Relaxed structures from a DFT study of Ni at the Σ3 (112)[1-10] symmetric tilt grain boundary in fcc Cu

They can include metastable forms and reference structures, such as a clean host or a free molecule. Learned potentials proposed many of the starting structures, and made any amorphous part.

A bicrystal and its third vector (Cu231Ni), relaxed in r2SCAN:
232
Lattice="5.0567 6.1932 0.0002 -5.0567 6.1932 0.0002 0 0.0012 42.4919" pbc="T T T"
Cu -0.006 0.102 0.918
Cu -1.27 4.191 0.875
Cu 1.258 4.191 0.874
Cu -2.534 6.295 0.917
Cu -0.006 6.295 0.917
Cu 2.522 6.295 0.918
Cu -1.27 10.385 0.875
Cu 1.258 10.385 0.874
Cu -0.006 2.361 2.025
Cu -2.534 8.554 2.025
Cu -0.006 8.554 2.025
Cu 2.523 8.554 2.025
Cu -3.798 6.6 2.952
Cu -1.27 6.6 2.951
Cu 1.258 6.6 2.951
Cu 3.787 6.6 2.951
Cu -2.535 4.514 3.252
Cu -0.006 4.514 3.252
Cu 2.522 4.514 3.252
Cu -0.006 10.707 3.252
Cu -1.27 2.54 4.212
Cu 1.258 2.54 4.212
Cu -1.27 8.733 4.212
Cu 1.258 8.733 4.212
Cu -0.006 0.48 5.026
Cu -2.534 6.673 5.026
Cu -0.006 6.673 5.026
Cu 2.522 6.673 5.026
Cu -1.27 4.608 5.566
Cu 1.258 4.608 5.566
Cu -1.27 10.801 5.566
Cu 1.258 10.801 5.566
Cu -0.006 2.568 6.398
Cu -2.534 8.761 6.398
Cu -0.006 8.761 6.398
Cu 2.522 8.761 6.398
Cu -3.798 6.686 7.155
Cu -1.27 6.686 7.155
Cu 1.258 6.686 7.155
Cu 3.787 6.686 7.155
Cu -2.534 4.623 7.807
Cu -0.006 4.623 7.807
Cu 2.522 4.623 7.807
Cu -0.006 10.817 7.808
Cu -1.27 2.566 8.582
Cu 1.258 2.566 8.583
Cu -1.27 8.759 8.582
Cu 1.258 8.759 8.583
Cu -0.006 0.496 9.319
Cu -2.534 6.689 9.319
Cu -0.006 6.689 9.319
Cu 2.523 6.689 9.319
Cu -1.27 4.626 10.015
Cu 1.258 4.626 10.016
Cu -1.27 10.819 10.015
Cu 1.259 10.819 10.016
Cu -0.006 2.564 10.769
Cu -2.534 8.757 10.768
Cu -0.006 8.757 10.768
Cu 2.523 8.757 10.769
Cu -3.799 6.692 11.497
Cu -1.27 6.691 11.497
Cu 1.259 6.692 11.497
Cu 3.787 6.691 11.497
Cu -2.534 4.626 12.208
Cu -0.006 4.626 12.208
Cu 2.522 4.626 12.207
Cu -0.006 10.819 12.207
Cu -1.27 2.563 12.961
Cu 1.258 2.563 12.961
Cu -1.27 8.756 12.961
Cu 1.258 8.756 12.961
Cu -0.006 0.499 13.679
Cu -2.535 6.692 13.678
Cu -0.005 6.692 13.678
Cu 2.522 6.692 13.679
Cu -1.27 4.625 14.392
Cu 1.258 4.625 14.391
Cu -1.27 10.818 14.391
Cu 1.258 10.818 14.391
Cu -0.006 2.562 15.165
Cu -2.534 8.754 15.165
Cu -0.006 8.754 15.165
Cu 2.522 8.755 15.165
Cu -3.799 6.695 15.856
Cu -1.27 6.696 15.854
Cu 1.259 6.695 15.856
Cu 3.787 6.696 15.856
Cu -2.535 4.624 16.565
Cu -0.006 4.624 16.565
Cu 2.522 4.624 16.564
Cu -0.006 10.817 16.565
Cu -1.27 2.563 17.39
Cu 1.259 2.562 17.39
Cu -1.27 8.757 17.39
Cu 1.258 8.756 17.39
Cu -0.006 0.511 18.018
Cu -2.534 6.703 18.016
Cu -0.006 6.703 18.016
Cu 2.523 6.704 18.018
Cu -1.27 4.623 18.725
Cu 1.259 4.623 18.725
Cu -1.27 10.819 18.725
Cu 1.258 10.816 18.725
Cu -0.005 2.6 19.694
Cu -2.534 8.792 19.694
Cu -0.006 8.792 19.694
Cu 2.522 8.793 19.694
Cu -3.799 6.664 20.135
Cu -1.27 6.664 20.134
Cu 1.259 6.664 20.135
Cu 3.787 6.67 20.137
Cu -1.27 4.298 21.115
Cu 1.259 4.303 21.113
Cu -1.27 10.496 21.109
Cu 1.258 10.496 21.113
Cu -1.27 2.075 22.137
Cu 1.26 2.079 22.128
Cu -1.27 8.273 22.124
Cu 1.257 8.273 22.128
Cu -2.535 6.169 22.165
Cu -0.005 6.169 22.166
Cu 2.527 6.169 22.169
Cu -0.01 12.362 22.169
Cu -2.537 3.909 23.276
Cu -0.003 3.909 23.276
Cu 2.528 3.917 23.274
Cu -0.011 10.11 23.274
Cu -3.81 5.865 24.194
Cu -1.27 5.865 24.196
Cu 1.27 5.865 24.195
Ni 3.787 5.861 24.187
Cu -0.013 1.745 24.503
Cu 2.53 7.938 24.503
Cu -2.536 7.951 24.497
Cu -0.004 7.951 24.497
Cu -1.27 9.938 25.448
Cu -1.27 3.729 25.456
Cu 1.258 3.73 25.455
Cu 1.259 9.923 25.455
Cu -2.537 5.79 26.266
Cu -0.003 5.79 26.266
Cu 2.53 5.793 26.259
Cu -0.014 11.986 26.259
Cu -1.27 1.663 26.812
Cu 1.258 1.662 26.809
Cu -1.27 7.859 26.802
Cu 1.259 7.855 26.809
Cu -2.535 3.703 27.641
Cu -0.005 3.703 27.641
Cu 2.523 3.703 27.637
Cu -0.006 9.897 27.637
Cu -3.8 5.778 28.393
Cu -1.27 5.779 28.393
Cu 1.26 5.778 28.393
Cu 3.787 5.779 28.394
Cu -2.534 7.841 29.047
Cu -0.006 7.841 29.047
Cu -0.006 1.647 29.051
Cu 2.522 7.841 29.051
Cu -1.27 3.706 29.823
Cu 1.259 3.706 29.823
Cu -1.27 9.899 29.822
Cu 1.257 9.9 29.823
Cu -2.534 5.776 30.558
Cu -0.006 5.776 30.558
Cu 2.523 5.776 30.559
Cu -0.006 11.969 30.56
Cu -1.27 1.646 31.258
Cu 1.259 1.646 31.256
Cu -1.27 7.839 31.255
Cu 1.258 7.839 31.256
Cu -2.535 3.708 32.009
Cu -0.005 3.708 32.009
Cu 2.523 3.707 32.009
Cu -0.006 9.901 32.01
Cu -3.799 5.774 32.737
Cu -1.27 5.773 32.737
Cu 1.258 5.774 32.737
Cu 3.787 5.773 32.738
Cu -0.006 1.646 33.449
Cu -2.534 7.839 33.448
Cu -0.006 7.839 33.448
Cu 2.522 7.839 33.449
Cu -1.27 3.709 34.201
Cu 1.258 3.709 34.201
Cu -1.27 9.902 34.203
Cu 1.258 9.902 34.201
Cu -2.535 5.773 34.919
Cu -0.006 5.773 34.919
Cu 2.522 5.773 34.919
Cu -0.006 11.967 34.919
Cu -1.27 1.647 35.632
Cu 1.259 1.648 35.632
Cu -1.27 7.84 35.631
Cu 1.258 7.841 35.632
Cu -2.534 3.711 36.405
Cu -0.006 3.711 36.406
Cu 2.522 3.711 36.406
Cu -0.006 9.904 36.406
Cu -3.799 5.77 37.096
Cu -1.27 5.77 37.096
Cu 1.258 5.77 37.096
Cu 3.787 5.77 37.096
Cu -0.006 1.649 37.805
Cu -2.534 7.842 37.806
Cu -0.006 7.842 37.806
Cu 2.522 7.842 37.805
Cu -1.27 3.71 38.631
Cu 1.258 3.71 38.631
Cu -1.27 9.903 38.631
Cu 1.258 9.903 38.631
Cu -2.534 5.763 39.257
Cu -0.006 5.763 39.258
Cu 2.523 5.763 39.258
Cu -0.006 11.956 39.258
Cu -1.27 1.649 39.965
Cu 1.258 1.649 39.965
Cu -1.27 7.842 39.966
Cu 1.258 7.842 39.965
Cu -2.534 3.673 40.934
Cu -0.006 3.673 40.934
Cu 2.522 3.673 40.934
Cu -0.006 9.866 40.934
Cu -3.799 5.8 41.376
Cu -1.27 5.8 41.375
Cu 1.258 5.8 41.376
Cu 3.787 5.8 41.376
Cu -1.27 1.97 42.353
Cu 1.258 1.97 42.353
Cu -1.27 8.163 42.353
Cu 1.258 8.163 42.353

A bicrystal and its third vector (Cu115Ni), relaxed in r2SCAN:
116
Lattice="5.0567 0 0 2.5284 6.1932 0.0022 0 0.0151 42.4542" pbc="T T T"
Cu 2.527 0.047 0.919
Cu 5.056 0.047 0.919
Cu 3.792 4.138 0.872
Cu 6.32 4.138 0.874
Cu 2.527 2.31 2.023
Cu 5.056 2.31 2.023
Cu 1.263 0.361 2.951
Cu 3.791 0.361 2.951
Cu 2.527 4.469 3.242
Cu 5.055 4.469 3.242
Cu 1.263 2.499 4.206
Cu 3.791 2.499 4.207
Cu 2.527 0.445 5.023
Cu 5.055 0.444 5.023
Cu 3.791 4.572 5.556
Cu 6.32 4.572 5.555
Cu 2.527 2.535 6.392
Cu 5.055 2.535 6.392
Cu 3.791 0.462 7.15
Cu 1.263 0.462 7.15
Cu 2.527 4.593 7.798
Cu 5.055 4.593 7.798
Cu 1.262 2.538 8.576
Cu 3.791 2.538 8.576
Cu 2.527 0.469 9.313
Cu 5.055 0.469 9.313
Cu 3.791 4.6 10.007
Cu 6.319 4.601 10.007
Cu 2.527 2.54 10.762
Cu 5.055 2.54 10.762
Cu 1.262 0.476 11.49
Cu 3.791 0.476 11.491
Cu 2.526 4.605 12.199
Cu 5.055 4.605 12.199
Cu 1.263 2.544 12.955
Cu 3.791 2.544 12.955
Cu 2.527 0.481 13.671
Cu 5.056 0.482 13.671
Cu 3.791 4.61 14.382
Cu 6.319 4.61 14.384
Cu 2.527 2.548 15.158
Cu 5.055 2.549 15.158
Cu 1.262 0.49 15.847
Cu 3.791 0.49 15.845
Cu 2.527 4.614 16.556
Cu 5.054 4.614 16.556
Cu 1.262 2.554 17.382
Cu 3.791 2.555 17.384
Cu 2.527 0.503 18.006
Cu 5.054 0.503 18.006
Cu 3.791 4.618 18.718
Cu 6.319 4.618 18.713
Cu 2.525 2.594 19.686
Cu 5.055 2.594 19.686
Cu 1.262 0.465 20.121
Cu 3.79 0.47 20.122
Cu 3.79 4.293 21.104
Cu 6.318 4.298 21.098
Cu 1.262 2.076 22.118
Cu 3.79 2.073 22.136
Cu 2.523 6.167 22.149
Cu 5.057 6.167 22.148
Cu 2.521 3.918 23.26
Cu 5.059 3.918 23.26
Cu 3.79 5.871 24.168
Ni 6.319 5.868 24.161
Cu 2.531 1.749 24.487
Cu 5.049 1.75 24.488
Cu 3.79 3.736 25.434
Cu 6.318 3.748 25.424
Cu 2.521 5.798 26.231
Cu 5.059 5.798 26.231
Cu 1.262 1.67 26.78
Cu 3.791 1.667 26.784
Cu 2.526 3.708 27.611
Cu 5.055 3.708 27.611
Cu 3.791 5.782 28.362
Cu 6.319 5.782 28.363
Cu 2.526 1.649 29.019
Cu 5.056 1.649 29.019
Cu 3.791 3.706 29.794
Cu 6.319 3.707 29.793
Cu 2.527 5.773 30.529
Cu 5.055 5.773 30.529
Cu 1.263 1.642 31.226
Cu 3.791 1.642 31.224
Cu 2.527 3.702 31.979
Cu 5.055 3.702 31.98
Cu 3.791 5.766 32.707
Cu 6.32 5.766 32.707
Cu 2.528 1.636 33.417
Cu 5.055 1.636 33.417
Cu 3.791 3.698 34.173
Cu 6.32 3.697 34.172
Cu 2.527 5.759 34.888
Cu 5.056 5.759 34.888
Cu 1.263 1.632 35.6
Cu 3.792 1.631 35.601
Cu 2.527 3.693 36.376
Cu 5.056 3.693 36.376
Cu 3.792 5.751 37.063
Cu 6.32 5.751 37.064
Cu 2.527 1.627 37.773
Cu 5.056 1.627 37.773
Cu 3.792 3.687 38.6
Cu 6.32 3.687 38.6
Cu 2.528 5.739 39.224
Cu 5.056 5.739 39.224
Cu 1.263 1.624 39.932
Cu 3.792 1.624 39.932
Cu 2.527 3.647 40.902
Cu 5.056 3.647 40.902
Cu 3.791 5.775 41.34
Cu 6.32 5.775 41.34
Cu 1.263 1.943 42.318
Cu 3.792 1.943 42.318

A bicrystal and its third vector (Cu57Ni), relaxed in r2SCAN:
58
Lattice="2.5284 0 0 0 6.1932 0.0011 0.0005 0.0073 42.4148" pbc="T T T"
Cu 2.527 0.043 0.92
Cu 1.263 4.133 0.866
Cu 2.527 2.31 2.02
Cu 1.263 0.365 2.952
Cu 2.527 4.472 3.233
Cu 1.263 2.507 4.203
Cu 2.527 0.455 5.022
Cu 1.263 4.583 5.548
Cu 2.527 2.548 6.388
Cu 1.263 0.476 7.147
Cu 2.527 4.608 7.792
Cu 1.263 2.554 8.572
Cu 2.527 0.485 9.309
Cu 1.263 4.617 10.001
Cu 2.527 2.558 10.757
Cu 1.263 0.494 11.485
Cu 2.527 4.624 12.194
Cu 1.263 2.563 12.95
Cu 2.527 0.501 13.665
Cu 1.263 4.629 14.378
Cu 2.527 2.568 15.153
Cu 1.263 0.509 15.841
Cu 2.527 4.633 16.551
Cu 1.262 2.573 17.377
Cu 2.527 0.523 18.001
Cu 1.263 4.636 18.708
Cu 2.527 2.611 19.679
Cu 1.263 0.482 20.117
Cu 1.262 4.315 21.093
Cu 1.263 2.089 22.106
Cu 2.527 6.184 22.148
Cu 2.527 3.929 23.245
Ni 1.263 5.859 24.142
Cu 2.527 1.729 24.447
Cu 1.263 3.728 25.394
Cu 2.527 5.778 26.192
Cu 1.263 1.648 26.737
Cu 2.527 3.685 27.573
Cu 1.263 5.761 28.323
Cu 2.527 1.627 28.977
Cu 1.262 3.685 29.753
Cu 2.527 5.752 30.488
Cu 1.263 1.62 31.182
Cu 2.527 3.68 31.938
Cu 1.262 5.745 32.666
Cu 2.527 1.614 33.375
Cu 1.262 3.676 34.131
Cu 2.527 5.737 34.847
Cu 1.262 1.61 35.558
Cu 2.527 3.671 36.335
Cu 1.263 5.73 37.022
Cu 2.526 1.605 37.731
Cu 1.263 3.666 38.558
Cu 2.527 5.717 39.182
Cu 1.262 1.603 39.89
Cu 2.527 3.627 40.861
Cu 1.263 5.755 41.299
Cu 1.264 1.921 42.277
